Relaxed structures: amorphous La34Hf31Ti19Al16 oxide

A learned potential made each cell by melting and quenching, and DFT then relaxed it at 0 K.

A cell of the glass, with its volume free (Al6Hf11La12O63Ti7), relaxed in r2SCAN+rVV10:
99
Lattice="10.9881 0 0 0 10.9881 0 0 0 10.9881" pbc="T T T"
O 2.092 8.285 0.021
Ti 5.841 8.168 0.087
La 9.379 6.256 0.152
O 9.861 10.327 0.241
O 1.428 10.949 0.169
O 9.03 3.767 0.319
Hf 3.525 0.01 0.395
O 2.876 4.353 0.484
O 7.459 8.761 0.815
O 6.027 4.682 0.883
O 10.855 7.933 1.022
O 0.394 2.437 1.128
Hf 4.243 5.635 1.151
Ti 8.279 10.598 1.241
O 4.699 1.151 1.391
Ti 0.317 0.473 1.58
O 5.554 7.283 1.811
Hf 1.741 8.239 2.029
O 3.189 9.722 1.985
O 9.491 0.961 2.09
O 7.186 2.494 2.06
Hf 9.529 3.018 2.101
O 10.672 4.936 2.199
O 2.715 6.511 2.296
O 6.56 10.473 2.439
O 8.712 7.057 2.548
Al 10.026 8.426 2.541
La 1.746 4.028 2.602
O 0.37 9.791 2.605
O 1.715 1.032 2.822
Hf 6.508 4.356 2.869
O 8.79 9.574 2.95
O 4.389 4.652 3.016
Hf 6.955 8.462 2.983
Ti 6.319 1.189 3.185
O 8.504 4.386 3.265
Al 9.707 5.823 3.438
O 0.085 7.26 3.479
Hf 3.671 10.203 3.85
O 10.88 2.764 3.906
O 4.592 1.016 4.005
O 5.131 8.883 4.064
O 6.032 3.018 4.266
O 6.578 5.89 4.309
O 2.393 8.515 4.254
O 7.578 0.954 4.386
Ti 1.299 1.436 4.546
La 4.236 6.668 4.541
O 2.404 2.994 4.901
Al 1.048 7.526 4.912
O 7.658 8.427 4.868
Ti 4.409 2.827 5.011
O 2.476 0.131 5.229
O 9.53 5.624 5.214
O 1.947 6.064 5.336
La 8.902 10.432 5.316
Al 7.787 5.501 5.557
O 10.983 0.815 5.737
O 4.317 4.516 5.897
O 0.029 8.382 6.032
La 9.866 3.052 6.118
O 7.553 3.975 6.429
Al 7.006 8.1 6.428
O 4.874 1.898 6.475
Hf 2.332 4.507 6.652
O 5.275 7.729 6.733
O 8.355 1.33 6.925
O 7.679 6.587 6.944
La 1.365 10.074 7.022
O 0.403 4.491 7.134
O 7.513 9.58 7.266
Hf 6.688 2.417 7.376
La 10.186 6.612 7.641
O 2.507 2.743 7.781
O 3.358 10.905 8.04
O 3.075 5.665 8.117
Ti 3.924 1.652 8.285
La 5.577 5.753 8.272
La 5.338 9.669 8.255
O 5.792 0.898 8.611
O 5.249 3.472 8.585
O 1.392 8.084 8.565
O 10.931 10.47 8.71
La 8.845 0.376 9.028
O 10.28 2.49 8.98
O 8.914 5.22 9.049
O 7.657 2.635 9.155
O 6.458 7.701 9.488
O 9.813 7.921 9.544
Al 9.04 3.579 9.567
Hf 2.273 6.69 9.674
La 1.325 3.144 9.917
O 0.704 5.568 10.009
O 3.486 1.683 10.092
Hf 0.271 9.112 10.194
O 4.277 6.7 10.395
O 4.832 9.658 10.608
La 5.943 2.445 10.828
O 7.462 0.529 10.962

A cell of the glass, with its volume free (Al6Hf11La12O63Ti7), relaxed in r2SCAN+rVV10:
99
Lattice="11.1099 0 0 0 11.1099 0 0 0 11.1099" pbc="T T T"
O 0.25 1.283 0.033
Ti 4.551 1.329 0.127
O 4.383 6.637 0.191
Al 4.405 4.634 0.447
O 8.596 4.854 0.435
O 5.243 2.96 0.619
O 2.859 1.352 0.92
Hf 6.868 10.32 0.929
La 0.85 7.814 1.049
La 7.767 2.664 1.079
La 0.801 3.43 1.142
O 9.604 7.373 1.143
Ti 1.588 0.003 1.152
Ti 5.622 7.5 1.302
O 10.811 10.087 1.291
O 8.285 0.367 1.722
O 5.426 0.481 1.837
O 2.417 9.625 1.843
O 9.85 2.414 1.994
Ti 8.806 6.11 1.984
O 6.776 6.333 1.975
O 4.204 4.653 2.247
O 1.802 6.103 2.446
O 6.3 9.023 2.425
O 0.89 0.757 2.731
Hf 10.031 0.28 2.76
O 10.215 5.136 2.796
O 4.491 7.423 2.89
Al 3.475 6.015 3.052
La 5.11 2.62 3.277
La 4.092 10.152 3.41
O 7.695 3.446 3.477
O 0.796 3.466 3.466
O 8.439 6.881 3.74
Hf 9.66 3.368 3.798
O 3.519 1.237 3.94
Hf 6.427 7.377 4.128
O 9.914 9.912 4.123
Hf 0.951 5.423 4.204
O 10.034 1.474 4.494
O 2.947 5.913 4.743
O 0.069 7.024 4.849
La 1.474 1.683 4.879
Hf 9.572 8.166 4.932
O 5.194 8.775 5.101
O 5.819 5.994 5.321
O 7.386 11.065 5.292
O 5.288 3.219 5.365
O 2.679 9.953 5.456
O 9.76 4.33 5.621
O 7.596 8.313 5.559
O 1.421 4.2 5.822
La 7.231 4.238 6.098
Ti 6.535 9.816 6.111
La 3.486 7.615 6.444
La 9.504 0.185 6.531
O 5.034 10.864 6.711
La 3.678 3.932 6.822
O 9.918 8.725 6.808
O 2.957 1.584 6.881
Ti 3.147 10.81 6.935
O 0.061 2.041 7.001
Hf 11.071 4.013 7.189
O 8.172 2.072 7.263
O 1.364 7.883 7.643
O 7.377 10.03 7.845
O 5.725 3.5 7.935
O 1.459 10.716 7.871
Al 10.663 7.768 8.083
O 3.523 9.297 8.182
La 6.02 1.113 8.265
O 10.979 5.931 8.267
O 1.708 3.926 8.384
O 3.611 6.001 8.415
O 8.026 4.912 8.465
O 5.968 7.48 8.608
Al 9.001 2.286 8.801
O 9.773 0.721 8.992
Ti 1.858 9.121 8.987
La 1.53 1.602 9.061
O 10.181 3.539 9.128
O 9.016 7.326 9.125
Al 6.721 4.068 9.23
Hf 7.488 8.589 9.253
O 10.925 8.962 9.411
O 3.953 1.513 9.526
Hf 1.812 5.624 9.534
Al 4.91 6.486 9.544
O 7.582 2.614 9.846
Hf 9.512 5.445 9.804
O 5.654 4.986 10.219
O 2.026 7.566 10.203
Hf 10.345 10.565 10.442
O 6.004 0.267 10.519
O 1.565 10.363 10.472
O 8.428 9.907 10.613
O 2.763 4.432 10.881
O 0.238 5.451 10.87
O 6.347 8.524 11.016

A cell of the glass, with its volume free (Al5Hf12La13O65Ti7), relaxed in r2SCAN+rVV10:
102
Lattice="11.1981 0 0 0 11.1981 0 0 0 11.1981" pbc="T T T"
Ti 0.988 6.051 0.179
Hf 6.585 6.778 0.165
O 2.832 5.715 0.343
Ti 10.118 0.523 0.39
O 9.874 3.085 0.468
Ti 3.643 4.027 0.585
O 10.363 9.955 0.665
O 2.079 3.033 0.946
O 1.138 7.822 0.88
O 4.428 1.055 0.976
La 2.142 0.414 1.082
O 5.601 7.833 1.497
La 7.628 2.973 1.558
O 0.282 5.315 1.683
O 7.824 6.265 1.686
La 9.729 7.848 1.678
O 8.398 0.674 1.835
O 0.009 1.205 1.95
Hf 0.224 3.251 2.002
O 4.756 3.647 1.961
Al 1.8 8.339 2.448
Al 4.577 1.965 2.459
O 2.277 9.977 2.663
Hf 7.024 10.689 2.877
O 8.405 9.27 2.992
O 6.133 1.534 3.101
O 9.686 3.224 3.12
Al 4.976 7.863 3.117
O 3.219 7.471 3.16
O 3.216 1.257 3.255
Al 7.439 5.955 3.332
O 0.356 7.855 3.376
O 5.165 9.644 3.623
O 1.145 3.61 3.723
O 7.327 4.22 3.677
La 9.844 0.709 3.967
O 9.088 6.136 4.063
O 6.138 6.839 4.099
La 1.653 5.857 4.168
Hf 3.432 10.746 4.184
Ti 9.127 4.301 4.635
O 7.493 11.178 4.674
O 0.809 1.057 4.838
O 3.249 3.391 5.252
O 8.746 2.327 5.356
La 10.056 8.12 5.401
La 6.36 2.377 5.498
O 2.218 9.927 5.518
O 4.584 0.473 5.595
Hf 1.341 2.793 5.637
O 10.316 10.348 5.728
O 10.799 4.088 5.79
O 3.184 5.986 5.898
O 0.767 7.002 6.033
O 8.23 4.649 6.227
Hf 6.49 6.42 6.301
La 6.335 9.872 6.313
O 5.594 4.599 6.391
O 5.149 7.832 6.436
O 7.899 7.925 6.399
Hf 0.783 11.064 6.571
Ti 3.689 4.428 6.668
La 2.867 8.14 6.94
O 2.325 1.249 7.045
Hf 9.452 2.974 7.163
O 11.051 1.74 7.349
O 1.857 3.929 7.393
O 6.089 0.662 7.545
Ti 4.151 0.894 7.455
O 4.515 2.684 7.597
O 4.192 9.99 7.81
La 0.393 5.788 7.947
O 1.203 9.733 7.967
O 7.843 2.346 8.094
O 10.121 7.773 8.162
O 6.958 6.372 8.312
O 7.688 9.897 8.355
O 3.984 5.455 8.46
O 9.749 4.407 8.567
Hf 8.222 7.981 8.565
La 6.155 4.107 8.988
Hf 7.366 0.602 9.175
La 1.712 2.393 9.244
O 3.684 0.766 9.424
O 1.968 7.093 9.385
Hf 4.311 9.851 9.776
Ti 3.734 6.433 9.912
O 4.861 7.884 9.887
La 0.506 9.114 9.987
O 9.069 0.613 10.144
O 0.702 4.554 10.162
O 4.039 3.084 10.306
O 5.864 10.949 10.342
O 6.538 2.166 10.434
O 0.504 0.715 10.527
Hf 9.689 4.69 10.496
Al 4.928 1.441 10.566
O 7.968 7.952 10.57
O 10.417 6.581 10.732
O 7.735 4.837 10.763
O 2.651 9.795 10.787
O 5.127 5.411 10.864

A cell of the glass, with its volume free (Al6Hf11La12O63Ti7), relaxed in r2SCAN+rVV10:
99
Lattice="11.0326 0 0 0 11.0326 0 0 0 11.0326" pbc="T T T"
O 3.309 2.342 0.025
La 0.405 8.225 0.046
Ti 7.865 8.462 0.034
O 9.755 3.796 0.065
O 7.193 10.273 0.144
O 7.826 6.552 0.303
O 4.392 10.899 0.449
O 7.459 1.927 0.529
Al 2.651 10.295 0.517
Al 8.129 3.538 0.617
O 1.904 6.411 0.633
O 5.45 8.298 0.796
Hf 3.573 7.487 1.206
Hf 8.422 0.426 1.281
Al 3.95 1.365 1.306
La 0.57 1.735 1.38
O 4.332 5.628 1.377
O 10.534 6.702 1.467
O 1.443 3.881 1.624
O 2.017 9.027 1.603
O 8.453 8.606 1.829
O 2.507 0.521 1.917
O 10.226 10.55 1.924
O 7.886 4.427 2.122
Ti 0.895 5.499 2.099
Hf 8.696 6.332 2.249
O 4.929 2.17 2.468
O 9.421 2.144 2.581
La 5.604 4.572 2.931
La 5.992 9.061 2.911
O 7.328 0.236 3.042
O 3.778 7.931 3.135
O 6.878 6.723 3.207
O 10.104 4.924 3.292
O 1.814 6.135 3.533
Hf 9.702 9.369 3.529
Ti 8.794 3.412 3.679
La 2.247 9.894 3.836
O 9.204 7.38 3.929
O 7.024 2.821 3.962
O 4.622 10.858 4.039
Ti 5.664 1.457 4.083
O 1.18 1.082 4.23
O 0.332 8.752 4.277
O 7.796 9.303 4.636
O 9.62 0.109 4.706
Al 7.894 0.031 4.79
O 4.5 5.046 4.89
Hf 3.512 6.802 4.885
O 5.431 7.827 5.039
O 4.493 2.487 5.157
La 10.863 6.356 5.185
Hf 7.482 7.28 5.204
Ti 10.725 1.618 5.387
O 9.276 2.891 5.443
O 8.012 5.337 5.392
Hf 2.566 1.936 5.486
O 0.877 3.161 5.648
O 6.567 0.662 5.664
O 2.974 8.521 5.835
O 1.937 5.95 6.259
La 5.014 9.951 6.424
O 3.043 0.41 6.603
O 9.226 7.626 6.619
Hf 4.764 3.982 6.753
O 0.22 0.911 6.885
O 6.618 3.412 7.041
O 6.811 8.098 7.028
O 2.872 3.163 7.093
Hf 8.431 4.35 7.105
O 10.363 5.007 7.2
O 4.589 5.994 7.19
Hf 1.159 4.293 7.516
O 8.583 10.143 7.776
La 2.366 7.603 8.009
Ti 8.414 8.429 8.029
Ti 5.686 7.023 8.184
O 4.558 8.509 8.328
O 7.518 5.841 8.393
O 8.856 2.853 8.505
O 5.134 0.098 8.809
O 4.661 3.198 8.751
O 0.62 8.74 8.783
La 10.627 10.793 8.77
La 2.982 1.386 8.896
O 1.995 5.457 8.909
O 0.704 2.864 9.013
La 6.644 2.053 9.138
O 6.818 8.325 9.47
Al 10.107 2.781 9.741
O 5.255 6.196 9.791
O 9.287 8.632 9.964
Al 6.93 5.686 10.087
Hf 5.189 9.533 10.11
O 1.528 0.012 10.413
O 3.242 8.795 10.51
O 9.901 1.152 10.627
O 6.852 4.058 10.557
La 3.366 4.575 10.571

A cell of the glass, with its volume free (Al6Hf11La12O63Ti7), relaxed in r2SCAN+rVV10:
99
Lattice="10.9797 0 0 0 10.9797 0 0 0 10.9797" pbc="T T T"
O 5.59 9.103 0.15
O 9.228 2.621 0.248
Ti 7.956 6.162 0.187
O 4.302 4.213 0.321
O 2.305 8.73 0.285
O 6.311 2.061 0.389
La 2.621 2.575 0.438
O 8.245 8.033 0.618
O 0.539 3.948 0.875
Ti 3.821 9.666 1.005
O 6.308 6.689 1.062
O 10.978 7.292 1.147
Al 10.484 1.778 1.26
Hf 9.781 9.123 1.451
Hf 7.856 3.263 1.601
O 9.023 5.204 1.662
Ti 6.591 8.516 1.738
Ti 5.759 1.08 1.845
Ti 0.08 5.501 1.833
O 10.146 0.122 1.855
O 3.975 7.893 1.928
O 1.162 1.562 2.031
O 1.983 5.883 2.112
Hf 1.85 7.893 2.199
La 4.739 5.461 2.286
O 5.343 10.245 2.255
O 4.497 2.049 2.522
O 8.014 9.576 2.458
O 2.638 10.15 2.519
Al 0.96 10.874 2.705
O 9.769 2.663 2.753
O 0.311 9.174 2.842
O 7.202 1.561 2.852
O 6.8 4.251 3.007
O 6.2 7.735 3.449
O 10.844 5.552 3.6
O 1.938 3.46 3.719
Ti 0.47 2.538 3.799
La 4.236 9.117 4.096
O 2.347 7.724 4.152
La 8.884 0.081 4.275
O 0.552 0.656 4.293
La 8.632 5.282 4.326
O 4.421 5.27 4.547
O 8.725 7.77 4.733
La 5.911 2.57 4.819
La 1.973 5.487 4.85
Al 7.029 8.056 5.006
O 10.647 3.13 5.344
O 6.349 9.635 5.377
O 7.985 1.536 5.794
O 10.098 9.849 5.883
O 6.959 4.327 5.96
O 4.749 1.054 6.063
O 6.549 6.888 6.208
O 9.715 5.849 6.329
Hf 10.076 7.87 6.334
O 3.486 9.325 6.264
Hf 5.219 5.377 6.359
La 1.211 10.661 6.399
O 4.14 3.599 6.694
O 2.019 1.846 6.909
O 1.064 7.948 6.94
O 1.451 4.69 6.969
O 3.508 6.393 6.991
Hf 5.331 10.264 7.091
Hf 0.396 2.989 7.187
Al 2.828 7.983 7.174
Al 3.761 1.896 7.357
O 10.492 1.063 7.692
Hf 8.286 1.556 7.803
O 6.977 0.03 7.874
La 8.162 5.358 7.936
O 9.353 8.004 8.118
O 3.829 0.241 8.207
O 9.61 3.385 8.26
O 5.651 8.725 8.325
Hf 2.907 4.608 8.356
O 6.996 2.9 8.497
O 5.19 5.103 8.62
O 3.026 8.574 8.825
O 1.183 10.3 8.844
O 3.855 2.745 9.078
O 1.256 3.53 9.187
La 7.7 9.222 9.349
Al 2.885 10.289 9.332
Ti 10.629 0.227 9.501
O 8.822 0.439 9.494
O 2.476 6.069 9.587
O 7.252 6.756 9.577
La 0.716 7.719 9.622
La 4.744 7.141 9.845
Hf 5.655 3.453 9.88
O 9.721 5.634 10.025
Hf 10.442 3.789 10.109
O 10.275 9.549 10.529
O 0.335 1.489 10.581
O 3.404 0.104 10.869
O 7.157 4.444 10.971

A cell of the glass, with its volume free (Al6Hf11La12O61Ti6), relaxed in r2SCAN+rVV10:
96
Lattice="10.8559 0 0 0 10.8559 0 0 0 10.8559" pbc="T T T"
Al 6.583 7.77 0.184
O 7.793 5.26 0.302
O 2.845 0.588 0.48
Al 7.06 10.839 0.506
O 7.251 1.824 0.566
La 10.1 8.931 0.573
O 1.707 2.885 0.718
Hf 5.715 5.112 0.825
O 3.69 5.611 0.886
Hf 2.512 7.248 0.873
O 6.116 9.274 0.85
Hf 4.184 10.146 1.156
O 4.796 3.238 1.333
Ti 10.805 3.614 1.325
O 6.538 6.911 1.746
Hf 1.43 1.037 1.832
O 1.205 5.091 1.882
O 8.276 10.442 1.911
Hf 3.006 3.915 2.024
Al 8.084 5.719 1.988
O 10.431 1.993 2.29
O 1.041 7.732 2.295
O 3.44 8.426 2.291
O 9.577 4.675 2.417
O 9.137 7.169 2.352
O 0.433 10.17 2.522
O 5.43 0.032 2.656
O 6.761 4.635 2.657
Ti 10.766 6.263 2.714
La 6.676 2.274 2.827
O 2.834 10.686 2.953
O 2.151 2.431 3.193
Al 1.922 9.075 3.223
La 6.756 8.879 3.318
Hf 9.604 0.183 3.405
O 3.614 4.53 3.847
Ti 4.228 0.27 4.221
O 8.389 1.593 4.179
O 4.806 2.012 4.19
O 0.006 6.091 4.418
O 8.578 9.781 4.653
O 6.697 7.157 4.919
O 1.822 8.705 4.911
La 10.201 3.259 4.985
La 5.631 5.07 5.043
O 10.612 0.716 5.097
Hf 3.017 2.869 5.106
O 5.205 9.91 5.127
O 7.883 4.229 5.458
O 3.033 0.854 5.653
O 1.484 3.853 5.729
La 8.947 6.675 5.852
Hf 8.319 0.517 6.115
La 1.757 6.481 6.065
O 6.724 1.832 6.25
O 4.112 6.291 6.527
O 4.296 3.387 6.573
La 0.888 10.081 6.644
O 10.213 4.909 6.673
O 9.112 2.285 6.945
O 10.66 7.769 6.921
La 5.574 8.152 6.863
Ti 7.505 3.356 7.091
O 7.141 10.109 7.245
La 4.901 0.899 7.459
O 6.504 4.992 7.553
O 9.594 10.709 7.578
O 7.718 7.45 7.748
O 2.011 8.237 8.072
O 4.52 9.597 8.213
La 4.07 4.744 8.4
O 1.512 5.655 8.381
Hf 10.73 4.486 8.504
Hf 8.547 9.187 8.53
O 2.225 0.065 8.65
O 0.822 2.589 8.737
O 8.568 3.98 8.655
O 6.615 2.05 8.77
Al 0.468 7.407 8.769
Al 3.001 9.325 8.978
O 9.835 6.217 9.076
Hf 7.764 5.815 9.19
O 10.437 8.953 9.225
O 3.817 2.315 9.374
La 9.226 1.692 9.494
Ti 1.903 1.51 9.751
O 5.751 4.133 9.968
O 5.771 6.638 9.984
O 8.205 10.483 10.053
Ti 5.605 2.268 10.258
O 8.125 7.9 10.264
O 10.189 3.733 10.591
O 0.952 7.314 10.569
O 3.337 8.761 10.621
O 5.348 0.422 10.694
O 0.389 0.753 10.764
